Relaxed point defects in MgCdSi2P4 (I-4)

Each is one defect in a periodic cell, named by the atoms that it adds and removes. Nearby atoms may have rearranged, and its site needn't be the most stable one. Unless it was free, the lattice is the bulk crystal's, which may come from another functional.

One interstitial Br atom (BrCd6Mg6P24Si12, charge -1), loosely relaxed in r2SCAN:
49
Lattice="-8.5529 2.851 -5.1773 -2.851 8.5529 5.1773 2.851 8.5529 -5.1773" pbc="T T T"
Cd -6.575 9.031 -6.964
P -4.328 10.338 -6.51
P -7.194 12.704 -6.494
P -7.494 6.782 -6.173
Mg -2.883 8.593 -5.386
Si -5.733 5.725 -5.266
Si -0.118 11.414 -5.235
Si -5.656 11.567 -5.222
Mg -3.13 14.288 -5.204
Mg -8.353 14.404 -4.981
P -5.671 14.933 -4.722
P -4.488 7.189 -4.085
P -6.852 10.042 -4.091
P -6.864 4.247 -3.999
P -1.273 9.959 -3.964
P 1.032 7.223 -3.88
P -4.36 12.566 -3.711
Br -7.793 16.178 -3.201
Si -5.605 8.671 -2.829
Si -5.736 2.843 -2.682
Cd -8.536 5.746 -2.721
Cd -8.604 11.425 -2.695
Cd -2.933 17.064 -2.654
Cd -2.941 5.755 -2.593
Si -0.093 8.633 -2.603
Si -5.553 14.114 -2.647
Si -0.119 14.264 -2.588
Cd -2.651 11.306 -2.366
P -6.973 7.503 -1.603
P -10.017 9.732 -1.372
P -7.156 13.106 -1.386
P -1.532 1.613 -1.282
P -4.404 4.062 -1.314
P -1.477 7.425 -1.264
P -4.327 9.753 -1.292
P -4.288 15.375 -1.283
P -1.368 13.092 -1.134
Si -8.463 8.525 -0.24
Mg -5.787 11.426 -0.06
Si -2.935 8.573 0.003
Mg -0.033 17.061 -0.006
Si -2.911 14.234 0.052
Mg -0.235 5.781 0.213
P -4.121 7.072 1.215
P -7.43 9.956 1.2
P -1.744 10.073 1.237
P -1.853 4.27 1.299
P -4.121 12.806 1.299
Si -2.982 11.375 2.615

One interstitial Br atom (BrCd6Mg6P24Si12, charge +1), loosely relaxed in r2SCAN:
49
Lattice="-8.5529 2.851 -5.1773 -2.851 8.5529 5.1773 2.851 8.5529 -5.1773" pbc="T T T"
Mg -5.75 11.387 -10.257
Cd -5.759 8.525 -7.791
Si -2.812 11.381 -7.727
P -4.252 10.187 -6.474
P -7.064 12.532 -6.518
P -7.176 6.855 -6.408
Mg -7.791 14.895 -6.125
Si -5.691 5.704 -5.172
Si -5.686 11.38 -5.222
Mg -2.929 14.233 -5.199
Mg -2.892 8.551 -5.136
Si -0.097 11.408 -5.05
P -6.858 9.932 -3.954
P -6.85 15.744 -3.954
P -6.793 4.187 -3.946
P -4.537 7.126 -3.861
P 1.093 7.143 -3.863
P -4.594 12.865 -3.948
P -1.243 9.948 -3.814
Cd -8.352 5.632 -2.656
Si -5.699 8.567 -2.596
Cd -2.922 11.463 -2.648
Si -5.737 14.285 -2.64
Cd -2.853 5.702 -2.538
Si -0.034 8.555 -2.535
Cd -8.404 11.354 -2.537
Cd -2.893 17.123 -2.52
P -1.525 13.312 -1.453
P -7.118 7.422 -1.277
P -4.327 9.776 -1.285
P -7.105 13.127 -1.296
P -4.373 15.452 -1.266
P -4.308 4.035 -1.208
P -1.424 7.388 -1.183
P -9.987 9.797 -1.236
P -1.513 1.67 -1.095
Si -3 8.493 -0.025
Si -8.504 8.631 0.026
Mg -5.701 11.468 -0.005
Si -2.924 14.301 0.016
Mg -0.046 5.658 0.073
Br -1.308 11.231 0.257
P -4.152 7.105 1.242
P -7.318 10.047 1.286
P -4.041 12.801 1.323
P -1.738 4.276 1.435
P -2 9.627 1.673
Si -2.866 5.873 2.552
Si -3.006 11.393 2.774

One interstitial Br atom (BrCd6Mg6P24Si12, atomic moments summing to 0.5 μB), loosely relaxed in r2SCAN:
49
Lattice="-8.5529 2.851 -5.1773 -2.851 8.5529 5.1773 2.851 8.5529 -5.1773" pbc="T T T"
Cd -6.543 9.052 -6.996
P -4.312 10.294 -6.509
P -7.18 12.648 -6.512
P -7.452 6.809 -6.162
Mg -2.877 8.584 -5.329
Si -5.711 5.733 -5.234
Si -0.088 11.406 -5.224
Si -5.671 11.516 -5.233
Mg -8.538 14.286 -5.149
P -5.922 15.037 -4.612
P -6.855 4.252 -3.984
P -4.478 7.174 -4.025
P -6.844 10.032 -4.02
P -1.266 9.969 -3.961
P 1.047 7.234 -3.906
P -4.38 12.703 -3.853
Br -8.016 16.023 -3.366
Si -5.612 8.63 -2.761
Si -5.732 2.842 -2.67
Cd -8.554 5.716 -2.716
Cd -2.891 5.746 -2.582
Si -0.091 8.623 -2.624
Cd -8.588 11.43 -2.646
Si -5.544 14.137 -2.602
Si -0.099 14.258 -2.592
Cd -2.889 17.08 -2.635
Cd -2.759 11.339 -2.493
P -7.022 7.455 -1.535
P -7.13 13.112 -1.354
P -1.495 1.636 -1.28
P -4.357 4.035 -1.33
P -1.458 7.438 -1.262
P -10.021 9.727 -1.336
P -4.332 9.764 -1.282
P -4.278 15.407 -1.277
P -1.433 13.094 -1.228
Si -8.44 8.578 -0.208
Mg -5.817 5.743 -0.081
Si -2.92 8.585 0.003
Mg -5.76 11.438 -0.017
Si -2.896 14.242 0.037
Mg -0.021 17.085 -0.006
Mg -0.212 5.791 0.212
P -4.088 7.093 1.224
P -7.403 9.968 1.23
P -1.825 4.271 1.299
P -1.739 10.039 1.267
P -4.081 12.816 1.304
Si -2.941 11.395 2.624
